Relaxed point defects in ZnTa2N4 (Fd-3m)

Each is one defect in a periodic cell, named by the atoms that it adds and removes. Nearby atoms may have rearranged, and its site needn't be the most stable one. Unless it was free, the lattice is the bulk crystal's, which may come from another functional.

N in place of one Zn atom (N49Ta24Zn11, charge +3), loosely relaxed in r2SCAN:
84
Lattice="-8.7283 -4.3642 4.3642 -4.3642 4.3642 8.7283 -4.3642 8.7283 -4.3642" pbc="T T T"
Ta -4.347 6.463 -2.21
N -6.419 6.671 -2.111
Ta -6.551 6.622 -0.096
N -4.478 6.675 -0.126
N -6.415 8.66 -0.12
Ta -2.111 2.157 -0.033
Ta -8.708 4.373 -0.001
N -4.286 2.114 0.067
N -6.666 4.472 0.081
N -8.651 6.463 0.083
N -10.867 4.336 0.56
Zn -7.676 1.101 1.092
Zn -7.694 9.878 1.05
N -11.449 4.899 1.645
Ta -2.41 0.048 2.149
N -4.293 0.101 2.104
N -10.99 2.02 2.107
N -2.28 2.054 2.106
Ta -4.374 2.307 2.074
N -8.554 4.413 2.115
Ta -6.584 4.458 2.107
N -6.669 6.467 2.08
Ta -8.712 6.567 2.135
Ta -10.87 -0.018 2.216
N -6.44 2.253 2.232
N -12.535 4.337 2.225
N -8.813 -0.096 2.277
N -4.423 4.308 2.274
N -10.845 5.961 2.25
N -8.852 8.599 2.259
Zn -5.507 -1.099 3.283
Zn -9.797 3.242 3.289
Zn -5.459 7.636 3.278
N -8.86 -2.066 4.23
Ta -6.568 2.21 4.206
N -4.497 2.322 4.244
N -8.864 6.639 4.227
N -10.836 8.595 4.244
N -10.816 -0.115 4.278
N -6.472 4.268 4.274
Ta -4.474 4.386 4.324
Ta -8.746 8.664 4.346
Ta -8.688 -0.095 4.379
N -8.649 2.078 4.439
Ta -13.088 4.366 4.392
N -13.008 6.46 4.441
Ta -10.963 6.563 4.377
N -6.65 8.83 4.448
N -6.616 0.101 4.506
N -10.975 4.409 4.539
N -8.633 10.815 4.458
Zn -11.993 1.098 5.406
Zn -7.643 5.472 5.434
Zn -12.038 9.877 5.4
Ta -8.851 2.223 6.44
N -4.237 4.442 6.449
N -13.01 4.471 6.431
N -11.014 6.471 6.424
N -8.647 8.831 6.44
N -8.59 0.113 6.47
Ta -6.558 0.271 6.543
N -6.645 2.145 6.473
Ta -10.982 4.471 6.512
Ta -13.187 6.616 6.545
N -10.852 2.251 6.65
N -8.814 4.281 6.613
N -6.464 6.607 6.642
N -15.205 6.671 6.674
N -13.218 8.657 6.675
Zn -9.802 -1.102 7.576
Zn -9.816 7.641 7.629
Zn -5.425 3.318 7.661
N -8.867 2.317 8.617
Ta -8.743 4.379 8.605
N -13.219 6.678 8.614
Ta -10.935 2.295 8.673
N -10.817 4.295 8.661
N -10.993 0.081 8.793
N -13.027 2.12 8.831
Ta -15.304 6.467 8.75
N -6.65 4.427 8.859
Ta -10.949 0.037 10.675
N -10.994 2.049 10.831
Ta -13.064 2.162 10.908

N in place of one Zn atom (N49Ta24Zn11, charge -1), loosely relaxed in r2SCAN:
84
Lattice="-8.7283 -4.3642 4.3642 -4.3642 4.3642 8.7283 -4.3642 8.7283 -4.3642" pbc="T T T"
Ta -4.406 6.242 -2.153
N -6.416 6.701 -2.105
Ta -2.205 2.234 -0.178
N -10.732 4.232 -0.165
N -4.436 6.655 -0.128
Ta -8.751 4.238 0.017
Ta -6.713 6.603 -0.039
N -6.466 8.641 -0.032
N -4.336 2.067 0.13
N -6.621 4.494 0.084
N -8.672 6.478 0.098
Zn -7.583 1.093 1.08
Zn -7.66 9.832 1.093
N -13.2 4.608 1.234
N -4.235 0.101 2.147
Ta -2.081 0.096 2.143
N -11.062 2.09 2.075
N -2.25 2.097 2.125
N -8.628 4.429 2.097
Ta -6.462 4.451 2.127
N -6.652 6.459 2.067
N -8.789 -0.055 2.247
Ta -4.267 2.28 2.215
Ta -8.85 6.431 2.171
N -6.439 2.278 2.265
N -4.433 4.297 2.25
N -10.802 6.688 2.32
N -8.823 8.643 2.273
N -12.961 4.476 2.406
Zn -5.472 -1.055 3.302
Zn -9.861 3.261 3.285
Zn -5.483 7.604 3.292
N -8.937 -2.025 4.22
N -10.867 -0.088 4.226
Ta -6.539 2.209 4.24
N -4.492 2.26 4.274
N -6.47 4.255 4.253
Ta -11.042 6.535 4.317
N -8.785 6.626 4.261
Ta -8.728 8.6 4.283
N -10.789 8.65 4.275
N -6.627 8.862 4.415
Ta -8.761 0.02 4.468
N -6.683 0.079 4.46
N -8.673 2.084 4.472
Ta -13.148 4.261 4.486
Ta -4.376 4.426 4.477
N -10.974 4.491 4.492
N -13.031 6.459 4.47
N -8.681 10.825 4.493
Zn -11.97 1.117 5.426
Zn -7.619 5.454 5.415
Zn -11.973 9.826 5.438
Ta -6.521 -0.001 6.517
N -8.649 0.115 6.474
N -6.624 2.095 6.481
N -13.038 4.439 6.474
Ta -10.756 4.42 6.534
N -4.279 4.491 6.473
N -11.038 6.463 6.46
Ta -15.148 8.746 6.536
N -8.669 8.733 6.467
N -10.84 2.311 6.622
Ta -8.599 2.257 6.564
N -8.799 4.285 6.591
Ta -13.113 6.443 6.596
N -15.204 6.654 6.622
N -6.501 6.682 6.578
N -13.142 8.646 6.629
Zn -9.821 -1.059 7.657
Zn -5.465 3.313 7.651
Zn -9.865 7.589 7.674
Ta -10.901 2.206 8.603
N -8.857 2.245 8.64
N -10.847 4.244 8.62
N -13.145 6.616 8.642
N -6.752 4.449 8.721
Ta -15.435 6.628 8.702
N -11.039 0.078 8.816
N -13.038 2.078 8.841
Ta -8.713 4.386 8.907
N -10.975 2.112 10.841
Ta -15.107 4.378 10.79
Ta -12.941 2.192 10.997

N in place of one Zn atom (N49Ta24Zn11, charge -3), loosely relaxed in r2SCAN:
84
Lattice="-8.7283 -4.3642 4.3642 -4.3642 4.3642 8.7283 -4.3642 8.7283 -4.3642" pbc="T T T"
N -4.569 8.55 -3.163
Ta -4.343 6.65 -2.243
N -6.442 6.656 -2.09
Ta -2.168 2.199 -0.151
N -10.776 4.198 -0.176
Ta -6.582 6.532 -0.059
N -4.486 6.623 -0.054
N -6.493 8.614 -0.052
N -4.337 2.099 0.117
Ta -8.808 4.34 0.056
N -6.65 4.445 0.103
N -8.642 6.436 0.093
Zn -7.629 1.116 1.063
Zn -7.643 9.816 1.085
Ta -2.102 0.036 2.125
N -4.253 0.073 2.107
N -11.032 2.139 2.075
N -2.245 2.073 2.09
N -8.627 4.436 2.097
N -6.635 6.442 2.103
N -8.823 -0.052 2.228
Ta -10.826 0.113 2.198
Ta -4.267 2.287 2.225
Ta -6.555 4.413 2.155
Ta -8.748 6.602 2.192
N -8.817 8.626 2.221
Ta -10.843 8.745 2.232
N -6.439 2.26 2.278
N -4.453 4.274 2.265
N -10.768 6.697 2.313
N -13.059 4.415 2.493
Zn -5.45 -1.087 3.311
Zn -9.824 3.285 3.285
Zn -5.459 7.643 3.275
N -8.912 -2.027 4.197
N -10.87 -0.089 4.254
Ta -6.521 2.178 4.273
N -4.477 2.253 4.267
N -6.475 4.24 4.27
Ta -10.936 6.504 4.265
N -8.823 6.601 4.264
N -10.829 8.629 4.281
N -8.645 10.694 4.325
Ta -13.168 4.308 4.393
Ta -8.709 -0.004 4.504
N -6.676 0.074 4.459
N -8.658 2.071 4.466
Ta -4.381 4.447 4.46
N -10.986 4.453 4.493
N -12.997 6.499 4.507
Ta -8.709 8.699 4.505
N -6.647 8.795 4.467
Zn -12.018 1.106 5.441
Zn -7.629 5.468 5.439
Zn -11.992 9.812 5.447
N -8.642 0.098 6.475
N -6.625 2.105 6.471
Ta -10.873 4.37 6.522
N -13.002 4.485 6.498
N -4.276 4.489 6.452
Ta -13.011 6.532 6.531
N -10.994 6.459 6.476
Ta -15.205 8.759 6.544
N -8.653 8.855 6.473
N -10.828 2.277 6.633
Ta -8.621 2.286 6.566
N -8.839 4.277 6.597
N -15.192 6.641 6.593
N -6.484 6.678 6.596
N -13.172 8.669 6.635
Zn -9.826 7.667 7.649
Zn -9.803 -1.092 7.653
Zn -5.421 3.325 7.655
Ta -10.868 2.195 8.642
N -8.844 2.243 8.631
N -10.861 4.237 8.631
Ta -15.306 6.549 8.589
N -13.203 6.627 8.643
N -6.786 4.467 8.684
N -11.035 0.073 8.807
N -13.029 2.081 8.807
Ta -8.755 4.447 8.863
N -10.994 2.108 10.822
Ta -13.006 2.264 10.958

N in place of one Zn atom (N49Ta24Zn11, charge +2, atomic moments summing to 0.7 μB), loosely relaxed in r2SCAN:
84
Lattice="-8.7283 -4.3642 4.3642 -4.3642 4.3642 8.7283 -4.3642 8.7283 -4.3642" pbc="T T T"
Ta -4.348 6.506 -2.21
N -6.417 6.664 -2.111
Ta -6.565 6.615 -0.084
N -4.491 6.67 -0.122
N -6.417 8.658 -0.118
Ta -2.115 2.177 -0.047
Ta -8.735 4.361 0.005
N -4.283 2.117 0.068
N -6.662 4.473 0.077
N -8.666 6.458 0.091
N -10.829 4.291 0.567
Zn -7.676 1.101 1.088
Zn -7.682 9.864 1.057
N -11.417 4.863 1.676
N -4.301 0.101 2.102
Ta -2.414 0.054 2.143
N -10.966 2.01 2.132
N -2.279 2.054 2.108
Ta -4.383 2.299 2.084
N -8.549 4.399 2.136
Ta -6.594 4.465 2.096
N -6.667 6.471 2.08
Ta -8.739 6.556 2.144
Ta -10.904 0.013 2.183
N -6.439 2.247 2.236
N -8.803 -0.095 2.273
N -12.529 4.294 2.264
N -4.422 4.304 2.273
N -10.82 5.963 2.273
N -8.85 8.606 2.259
Zn -5.51 -1.101 3.279
Zn -9.801 3.251 3.287
Zn -5.462 7.644 3.272
N -8.861 -2.058 4.228
Ta -6.576 2.212 4.217
N -4.494 2.315 4.249
N -8.855 6.659 4.233
N -10.833 8.604 4.245
N -10.818 -0.11 4.288
N -6.469 4.267 4.28
Ta -4.468 4.38 4.318
Ta -8.75 8.693 4.338
Ta -8.706 -0.085 4.364
N -8.65 2.081 4.439
Ta -13.083 4.358 4.357
N -12.998 6.457 4.426
Ta -10.944 6.552 4.351
N -6.616 0.097 4.501
N -10.953 4.396 4.545
N -6.646 8.833 4.456
N -8.633 10.839 4.458
Zn -11.997 1.098 5.405
Zn -7.648 5.47 5.431
Zn -12.032 9.866 5.409
Ta -8.846 2.226 6.445
N -4.233 4.441 6.447
N -13.014 4.475 6.43
N -11.014 6.472 6.426
N -8.636 8.835 6.442
N -8.595 0.109 6.471
Ta -6.573 0.27 6.529
N -6.646 2.149 6.47
Ta -10.997 4.469 6.503
Ta -13.175 6.615 6.524
N -10.852 2.243 6.65
N -8.806 4.28 6.618
N -6.462 6.59 6.637
N -15.205 6.663 6.677
N -13.211 8.658 6.673
Zn -9.806 -1.101 7.573
Zn -9.82 7.648 7.623
Zn -5.436 3.327 7.651
N -8.862 2.313 8.616
Ta -8.752 4.381 8.611
N -13.213 6.67 8.601
Ta -10.938 2.289 8.673
N -10.816 4.293 8.665
Ta -15.299 6.51 8.747
N -10.994 0.083 8.791
N -13.027 2.119 8.829
N -6.649 4.429 8.86
Ta -10.952 0.045 10.678
N -10.994 2.049 10.828
Ta -13.091 2.181 10.911

N in place of one Zn atom (N49Ta24Zn11, charge -2, atomic moments summing to 0.7 μB), loosely relaxed in r2SCAN:
84
Lattice="-8.7283 -4.3642 4.3642 -4.3642 4.3642 8.7283 -4.3642 8.7283 -4.3642" pbc="T T T"
Ta -4.282 6.658 -2.22
N -6.413 6.649 -2.112
N -10.786 4.169 -0.173
Ta -2.11 2.213 -0.061
Ta -6.493 6.475 -0.083
N -6.502 8.586 -0.085
N -4.482 6.634 -0.046
N -4.334 2.119 0.095
Ta -8.827 4.395 0.084
N -6.666 4.429 0.112
N -8.65 6.428 0.081
Zn -7.636 1.118 1.069
Zn -7.632 9.839 1.057
N -13.076 4.185 1.209
Ta -2.357 -0.009 2.127
N -4.292 0.052 2.081
N -2.271 2.038 2.107
N -11.014 2.109 2.106
N -8.631 4.423 2.096
N -6.622 6.438 2.099
N -8.827 -0.066 2.23
Ta -10.859 0.074 2.215
Ta -4.328 2.335 2.194
Ta -6.606 4.414 2.187
Ta -8.701 6.685 2.167
N -8.812 8.655 2.208
Ta -10.873 8.755 2.223
N -6.431 2.258 2.286
N -4.45 4.29 2.262
N -10.746 6.703 2.308
N -13.076 4.455 2.444
Zn -5.475 -1.109 3.311
Zn -9.818 3.272 3.286
Zn -5.462 7.643 3.278
N -8.886 -2.034 4.21
N -4.475 2.247 4.246
Ta -10.879 6.516 4.241
N -8.827 6.585 4.248
N -10.861 -0.101 4.282
Ta -6.497 2.201 4.309
N -6.48 4.249 4.279
N -10.843 8.604 4.284
N -8.652 10.704 4.332
Ta -13.2 4.386 4.407
Ta -4.364 4.469 4.434
Ta -8.695 0.029 4.47
N -6.67 0.081 4.464
N -8.659 2.073 4.468
N -11.008 4.424 4.474
N -13.007 6.487 4.505
Ta -8.723 8.745 4.52
N -6.663 8.764 4.486
Zn -12.004 1.113 5.446
Zn -7.626 5.483 5.445
Zn -11.991 9.829 5.434
N -4.273 4.469 6.443
N -8.632 0.087 6.463
N -6.63 2.104 6.473
Ta -10.978 4.347 6.474
N -12.997 4.472 6.485
N -10.978 6.426 6.487
Ta -12.967 6.646 6.53
N -8.639 8.837 6.484
Ta -8.651 2.275 6.568
N -8.824 4.286 6.634
N -15.177 6.622 6.591
N -6.466 6.643 6.647
N -13.17 8.665 6.624
N -10.812 2.261 6.651
Zn -9.813 -1.107 7.648
Zn -9.84 7.668 7.644
Zn -5.427 3.317 7.665
N -8.839 2.242 8.622
Ta -15.243 6.51 8.565
N -13.206 6.604 8.636
Ta -10.844 2.205 8.677
N -10.856 4.236 8.652
Ta -8.807 4.519 8.705
N -11.039 0.066 8.811
N -13.032 2.085 8.808
N -6.756 4.448 8.782
N -10.998 2.088 10.828
Ta -10.891 0.031 10.915
Ta -13.034 2.27 10.962

N in place of one Ta atom (N49Ta23Zn12, charge -2), loosely relaxed in r2SCAN:
84
Lattice="-8.7283 -4.3642 4.3642 -4.3642 4.3642 8.7283 -4.3642 8.7283 -4.3642" pbc="T T T"
Ta -4.39 6.434 -2.311
Ta -6.51 8.755 -2.186
N -6.483 6.647 -2.085
N -10.795 4.322 -0.112
Ta -6.585 6.476 -0.056
N -6.446 8.652 -0.063
Ta -2.198 2.242 0.013
Ta -8.8 4.245 0.013
N -4.479 6.647 -0.022
N -4.279 2.078 0.107
N -6.632 4.459 0.111
N -8.625 6.534 0.12
Zn -7.629 1.087 1.081
Zn -12.042 5.426 1.059
Zn -7.651 9.802 1.177
N -4.271 0.093 2.093
N -11.028 2.048 2.063
N -2.293 2.097 2.108
N -8.641 4.465 2.131
N -6.638 6.44 2.097
Ta -8.688 6.514 2.136
Ta -4.386 2.144 2.213
Ta -6.525 4.369 2.177
N -10.864 6.594 2.231
N -8.766 -0.113 2.281
N -6.457 2.281 2.287
N -13.204 4.321 2.322
N -4.46 4.258 2.293
N -8.913 8.581 2.463
Zn -9.857 3.231 3.229
Zn -5.455 -1.087 3.26
Zn -5.443 7.628 3.262
N -9.156 8.356 3.98
N -8.905 6.844 4.21
N -10.659 8.562 4.19
N -8.835 -2.071 4.266
N -10.806 -0.1 4.335
Ta -8.812 0.057 4.258
N -4.464 2.257 4.299
Ta -13.141 4.239 4.341
N -6.461 4.294 4.288
Ta -10.972 6.474 4.283
N -6.622 0.112 4.445
Ta -6.564 2.217 4.402
Ta -4.344 4.365 4.387
N -8.645 2.107 4.455
N -10.97 4.44 4.456
N -12.987 6.528 4.475
N -6.454 8.841 4.469
N -8.603 11.03 4.489
Zn -7.663 5.543 5.444
Zn -11.906 9.781 5.428
Zn -12.014 1.088 5.472
Ta -6.616 -0.071 6.448
N -6.652 2.092 6.448
Ta -6.695 8.682 6.392
N -8.64 0.099 6.48
Ta -10.893 4.383 6.531
N -12.976 4.473 6.471
N -4.254 4.459 6.452
N -10.998 6.437 6.451
Ta -13.071 6.512 6.511
Ta -8.727 2.155 6.572
N -10.81 2.276 6.647
N -8.802 4.284 6.638
N -15.17 6.654 6.611
Ta -15.249 8.745 6.565
N -8.616 8.856 6.644
N -6.45 6.609 6.659
N -13.162 8.664 6.665
Zn -9.837 -1.085 7.642
Zn -5.462 3.278 7.633
Zn -9.826 7.628 7.627
N -8.801 2.257 8.639
N -10.797 4.267 8.638
N -13.134 6.654 8.636
Ta -10.915 2.199 8.734
Ta -8.7 4.368 8.719
Ta -15.4 6.412 8.657
N -11.002 0.102 8.822
N -12.991 2.078 8.818
N -6.636 4.463 8.845
N -10.998 2.102 10.809
Ta -13.099 2.197 10.927

N in place of one Ta atom (N49Ta23Zn12, charge -1, atomic moments summing to 0.7 μB), loosely relaxed in r2SCAN:
84
Lattice="-8.7283 -4.3642 4.3642 -4.3642 4.3642 8.7283 -4.3642 8.7283 -4.3642" pbc="T T T"
Ta -4.396 6.425 -2.312
Ta -6.496 8.753 -2.196
N -6.485 6.653 -2.082
N -10.787 4.321 -0.107
N -6.436 8.658 -0.063
Ta -2.203 2.244 0.026
Ta -8.786 4.22 -0.002
Ta -6.586 6.482 -0.049
N -4.476 6.64 -0.025
N -4.277 2.083 0.111
N -6.631 4.464 0.11
N -8.629 6.554 0.128
Zn -7.623 1.084 1.084
Zn -12.041 5.432 1.058
Zn -7.619 9.836 1.133
N -4.268 0.094 2.094
N -11.033 2.044 2.056
N -2.294 2.101 2.11
N -8.644 4.463 2.138
N -6.649 6.443 2.096
Ta -8.706 6.463 2.109
Ta -4.386 2.127 2.217
Ta -6.498 4.369 2.172
N -10.851 6.605 2.243
N -8.767 -0.112 2.275
N -6.457 2.288 2.287
N -13.198 4.321 2.324
N -4.457 4.265 2.297
N -8.916 8.59 2.523
Zn -9.859 3.219 3.226
Zn -5.455 -1.084 3.251
Zn -5.451 7.625 3.264
N -9.233 8.288 3.895
Ta -8.83 0.067 4.236
N -8.901 6.912 4.212
N -10.607 8.578 4.198
N -8.831 -2.056 4.267
N -10.808 -0.093 4.333
N -4.461 2.262 4.301
Ta -13.141 4.219 4.342
N -6.454 4.298 4.289
Ta -11 6.442 4.305
N -6.61 0.113 4.444
Ta -6.572 2.232 4.402
Ta -4.333 4.364 4.385
N -8.642 2.113 4.457
N -10.959 4.447 4.452
N -12.978 6.549 4.471
N -6.468 8.84 4.461
N -8.609 11.016 4.487
Zn -12.01 1.088 5.476
Zn -7.617 5.497 5.485
Zn -11.947 9.811 5.46
Ta -6.654 -0.073 6.411
N -6.653 2.085 6.444
N -10.999 6.439 6.44
Ta -6.701 8.675 6.381
N -8.637 0.097 6.491
N -12.977 4.472 6.469
N -4.252 4.46 6.46
Ta -13.084 6.503 6.515
Ta -8.732 2.164 6.576
N -10.807 2.281 6.643
N -8.799 4.285 6.642
Ta -10.898 4.377 6.555
N -15.167 6.658 6.607
Ta -15.258 8.752 6.581
N -8.622 8.849 6.628
N -6.445 6.61 6.662
N -13.159 8.665 6.674
Zn -9.847 -1.081 7.642
Zn -5.463 3.269 7.631
Zn -9.823 7.623 7.623
N -8.794 2.263 8.64
N -10.792 4.273 8.635
N -13.129 6.643 8.633
Ta -10.921 2.192 8.745
Ta -8.694 4.368 8.723
Ta -15.409 6.413 8.659
N -10.997 0.108 8.825
N -12.985 2.081 8.817
N -6.628 4.469 8.843
N -10.992 2.104 10.808
Ta -13.106 2.189 10.931

Zn in place of one N atom (N47Ta24Zn13, charge +3), loosely relaxed in r2SCAN:
84
Lattice="-8.7283 -4.3642 4.3642 -4.3642 4.3642 8.7283 -4.3642 8.7283 -4.3642" pbc="T T T"
Ta -6.543 8.704 -2.188
Ta -4.309 6.503 -2.127
N -6.458 6.643 -2.071
N -10.826 4.328 -0.067
N -4.445 6.665 -0.08
N -6.435 8.649 -0.103
Ta -2.23 2.233 0.008
Ta -6.484 6.59 -0.042
N -4.261 2.092 0.112
Ta -8.755 4.455 0.051
N -6.651 4.474 0.089
N -8.627 6.497 0.165
Zn -12.734 4.741 0.382
Zn -7.632 1.09 1.089
Zn -7.633 9.825 1.085
Zn -11.242 6.109 1.721
N -4.26 0.093 2.088
N -10.987 2.129 2.104
N -2.275 2.105 2.103
Ta -6.457 4.313 2.094
N -8.624 4.524 2.116
N -6.559 6.474 2.12
Ta -10.848 0.002 2.241
Ta -4.301 2.126 2.243
N -8.806 -0.088 2.291
N -6.461 2.277 2.267
N -13.177 4.306 2.272
N -4.446 4.278 2.285
Ta -8.478 6.588 2.256
N -8.818 8.641 2.303
Zn -5.429 -1.079 3.302
Zn -9.787 3.317 3.304
Zn -5.397 7.67 3.306
N -8.813 -2.104 4.278
N -10.798 -0.086 4.285
Ta -6.591 2.239 4.291
N -4.471 2.279 4.285
N -6.449 4.267 4.265
Ta -13.059 4.463 4.339
N -8.804 6.673 4.289
N -10.794 8.641 4.268
Ta -8.647 -0.062 4.436
N -8.64 2.06 4.448
Ta -4.375 4.37 4.368
Ta -8.716 8.746 4.395
N -6.606 0.079 4.51
N -10.982 4.522 4.461
N -12.931 6.498 4.459
N -6.621 8.85 4.467
N -8.615 10.874 4.476
Ta -10.853 6.576 4.592
Zn -12 1.09 5.459
Zn -7.624 5.449 5.465
Zn -12.011 9.826 5.457
N -6.643 2.136 6.445
N -13.004 4.477 6.441
N -8.578 0.083 6.479
Ta -8.802 2.23 6.497
N -4.272 4.469 6.486
N -10.97 6.475 6.514
N -8.627 8.849 6.473
Ta -6.495 0.218 6.591
N -10.824 2.277 6.63
Ta -11 4.312 6.622
N -8.826 4.265 6.635
Ta -13.131 6.599 6.616
N -15.163 6.652 6.639
N -6.456 6.677 6.636
Ta -15.273 8.717 6.553
N -13.194 8.651 6.663
Zn -5.499 3.24 7.586
Zn -9.783 -1.08 7.651
Zn -9.788 7.667 7.691
N -8.807 2.281 8.617
N -10.806 4.281 8.638
N -13.174 6.666 8.647
Ta -8.718 4.375 8.699
N -10.995 0.095 8.835
N -12.979 2.091 8.83
Ta -10.847 2.136 8.794
N -6.604 4.468 8.815
Ta -15.237 6.494 8.779
N -10.989 2.11 10.819
Ta -13.091 2.225 10.858

Zn in place of one N atom (N47Ta24Zn13, charge +5), loosely relaxed in r2SCAN:
84
Lattice="-8.7283 -4.3642 4.3642 -4.3642 4.3642 8.7283 -4.3642 8.7283 -4.3642" pbc="T T T"
Ta -6.55 8.596 -2.177
Ta -2.157 4.291 -2.084
Ta -4.308 6.477 -2.105
N -6.496 6.596 -2.028
N -10.89 4.303 -0.117
N -6.542 8.604 -0.109
Ta -6.396 6.562 0.019
N -4.467 6.602 -0.049
N -4.231 2.098 0.091
Ta -2.099 2.158 0.072
Ta -8.754 4.483 0.056
N -6.718 4.467 0.084
N -8.795 6.502 0.221
Zn -12.42 5 0.847
Zn -7.638 1.054 1.127
Zn -7.622 9.822 1.16
N -4.266 0.133 2.021
N -11.016 2.124 2.141
N -2.235 2.115 2.098
Ta -6.505 4.234 2.108
N -8.668 4.509 2.105
Ta -4.227 2.213 2.22
N -4.488 4.26 2.23
N -6.579 6.455 2.154
N -8.85 -0.116 2.274
N -6.476 2.252 2.286
N -13.256 4.229 2.321
Ta -8.452 6.548 2.319
N -8.882 8.577 2.293
Zn -9.808 3.324 3.324
Zn -5.421 7.679 3.328
Zn -4.782 -0.409 3.773
Zn -6.521 -2.067 4.023
N -8.763 -2.173 4.243
N -6.492 4.237 4.245
N -10.794 -0.126 4.297
N -4.486 2.188 4.258
Ta -6.53 2.28 4.313
N -8.857 6.617 4.294
N -10.841 8.589 4.28
Ta -8.691 0.069 4.446
N -8.641 2.041 4.444
Ta -4.345 4.444 4.355
Ta -13.04 4.53 4.365
Ta -8.694 8.778 4.409
N -11.034 4.527 4.45
N -12.938 6.494 4.472
N -6.66 8.843 4.465
N -8.646 10.816 4.508
N -6.611 -0.029 4.565
Ta -10.857 6.585 4.711
Zn -11.984 1.063 5.474
Zn -7.654 5.43 5.478
Zn -12.047 9.786 5.488
N -4.319 4.424 6.398
N -13.045 4.451 6.427
N -8.578 0.061 6.467
N -6.63 2.151 6.475
Ta -15.331 8.59 6.516
N -8.661 8.813 6.468
N -10.823 2.251 6.636
Ta -8.814 2.269 6.563
N -8.881 4.259 6.617
N -10.989 6.456 6.586
N -6.471 6.648 6.634
Ta -6.547 0.279 6.662
Ta -11.03 4.246 6.663
N -15.18 6.596 6.662
Ta -13.149 6.565 6.695
N -13.246 8.605 6.66
Zn -9.765 -1.073 7.661
Zn -5.436 3.287 7.652
Zn -9.785 7.663 7.716
N -8.808 2.237 8.609
N -10.853 4.245 8.649
Ta -8.701 4.473 8.725
N -13.203 6.646 8.685
N -11.034 0.065 8.802
N -13.009 2.064 8.8
N -6.649 4.441 8.808
Ta -10.788 2.154 8.869
Ta -15.234 6.511 8.86
N -11.038 2.05 10.811
Ta -13.145 2.206 10.833

Zn in place of one Ta atom (N48Ta23Zn13, charge -3), loosely relaxed in r2SCAN:
84
Lattice="-8.7283 -4.3642 4.3642 -4.3642 4.3642 8.7283 -4.3642 8.7283 -4.3642" pbc="T T T"
Ta -4.398 6.453 -2.258
Ta -6.522 8.727 -2.175
N -6.475 6.645 -2.094
N -10.819 4.301 -0.106
N -4.467 6.652 -0.094
N -6.448 8.635 -0.106
Ta -2.18 2.211 0.002
Ta -6.546 6.546 0.003
N -4.271 2.09 0.097
Ta -8.781 4.364 0.055
N -6.639 4.458 0.102
N -8.618 6.441 0.094
Zn -7.665 1.1 1.078
Zn -11.986 5.461 1.103
Zn -7.625 9.813 1.071
N -4.276 0.096 2.092
N -11.014 2.069 2.076
N -2.276 2.097 2.091
N -8.622 4.432 2.093
N -6.614 6.451 2.092
Ta -4.358 2.179 2.182
Ta -6.561 4.36 2.172
N -8.835 8.628 2.157
N -8.803 -0.109 2.285
N -6.448 2.271 2.271
N -13.196 4.302 2.269
N -4.45 4.268 2.272
Ta -8.693 6.635 2.262
N -10.804 6.662 2.284
Ta -10.83 8.749 2.258
Zn -5.438 -1.102 3.303
Zn -9.831 3.27 3.259
Zn -5.436 7.644 3.261
N -8.815 -2.093 4.274
N -10.804 -0.108 4.287
N -4.455 2.277 4.266
N -6.438 4.268 4.266
Ta -13.034 4.361 4.306
N -8.83 6.519 4.261
N -10.932 8.631 4.256
Ta -8.722 0 4.368
N -6.645 0.108 4.438
Ta -6.547 2.15 4.362
Ta -4.366 4.365 4.369
Ta -10.835 6.638 4.403
Zn -8.731 8.722 4.373
N -8.639 2.097 4.451
N -10.997 4.433 4.468
N -12.993 6.443 4.471
N -6.522 8.828 4.473
N -8.622 10.942 4.47
Zn -12.012 1.099 5.425
Zn -7.634 5.432 5.454
Zn -12.019 9.815 5.468
N -8.651 0.109 6.444
N -6.646 2.12 6.445
N -12.987 4.459 6.449
N -4.266 4.459 6.442
Ta -8.723 2.151 6.544
Ta -10.916 4.356 6.529
Ta -13.093 6.545 6.548
N -10.998 6.451 6.474
Ta -6.615 8.705 6.476
N -10.819 2.271 6.641
N -15.186 6.643 6.615
N -6.442 6.609 6.646
N -13.196 8.636 6.642
Ta -15.265 8.73 6.569
N -8.618 8.829 6.571
N -8.822 4.27 6.65
Zn -5.454 3.296 7.637
Zn -9.786 -1.102 7.652
Zn -9.829 7.641 7.656
N -8.824 2.277 8.636
N -10.819 4.269 8.64
N -13.185 6.65 8.623
Ta -10.908 2.178 8.729
Ta -8.723 4.367 8.723
Ta -15.35 6.451 8.691
N -10.996 0.097 8.814
N -12.993 2.09 8.818
N -6.649 4.461 8.823
N -10.997 2.094 10.813
Ta -13.089 2.211 10.906
